Relaxed point defects in Er4Zr3O12 (P-1)

Each is one defect in a periodic cell, named by the atoms that it adds and removes. Nearby atoms may have rearranged, and its site needn't be the most stable one. Unless it was free, the lattice is the bulk crystal's, which may come from another functional.

O in place of one Er atom (Er15O49Zr12, charge -3), relaxed in HSE06:
76
Lattice="7.3194 -6.2343 0.0047 7.2576 1.2885 -6.2786 10.5214 4.9459 6.2742" pbc="T T T"
Er 11.713 -3.241 -5.495
O 10.128 -1.518 -5.166
O 7.553 0.343 -4.374
Zr 8.321 -1.603 -4.191
Zr 14.617 -1.611 -4.248
Er 11.442 -0.036 -3.878
O 12.476 -1.958 -3.781
O 10.348 1.913 -3.659
O 11.376 -4.368 -3.624
O 14.55 -3.211 -2.997
O 15.73 -0.613 -2.883
O 8.401 -3.023 -2.677
O 9.538 -0.592 -2.731
O 13.678 3.242 -2.598
Er 9.488 -4.902 -2.437
Er 14.703 1.278 -2.408
Er 8.52 1.401 -2.418
Zr 12.573 -3.361 -2.218
Zr 11.556 2.903 -2.14
O 12.312 0.938 -1.978
O 18.569 0.921 -1.965
O 5.939 0.884 -1.89
O 10.704 -3.46 -1.225
O 9.876 2.557 -1.157
O 12.873 -1.593 -1.111
O 16.036 2.877 -1.081
Er 9.244 -1.689 -0.855
Er 14.388 4.533 -0.854
O 19.434 -1.829 -0.756
O 6.998 -1.867 -0.719
O 1.997 0.514 -0.354
O 8.262 0.477 -0.382
O 20.8 0.515 -0.395
O 14.433 0.815 -0.287
O 13.059 -2.737 -0.223
Zr 7.354 -6.219 -0.009
Zr 6.311 -0.038 -0.003
Zr 18.793 0.001 -0.029
Zr 12.606 0.15 0.08
O 4.33 -0.539 0.311
O 6.665 -4.293 0.412
O 10.611 -0.481 0.433
O 23.173 -0.485 0.375
O 16.91 -0.296 0.506
O 18.287 1.961 0.655
Er 10.823 -4.498 0.794
Er 9.662 1.719 0.842
O 11.936 1.921 0.765
Er 16.014 1.714 0.887
O 9.191 -2.874 1.051
O 5.751 1.58 1.058
O 14.394 3.473 1.151
O 15.525 -2.951 1.298
O 6.509 -0.977 1.921
O 12.982 -0.862 1.874
O 19.187 -0.915 1.899
Zr 13.698 -2.91 2.016
Zr 12.579 3.374 2.099
Er 16.657 -1.347 2.382
Er 15.671 4.874 2.436
Er 10.344 -1.366 2.458
O 11.535 -3.183 2.626
O 10.517 3.046 2.695
O 16.767 3.003 2.72
O 9.352 0.63 2.762
O 15.65 0.631 2.79
O 14.8 -1.865 3.589
O 12.659 1.944 3.621
O 13.774 4.347 3.582
Er 13.746 0.056 3.823
Zr 10.541 1.619 4.209
O 17.648 -0.414 4.283
Zr 16.864 1.543 4.312
O 14.981 1.571 5.146
Er 13.411 3.241 5.432
O 11.167 3.156 5.491
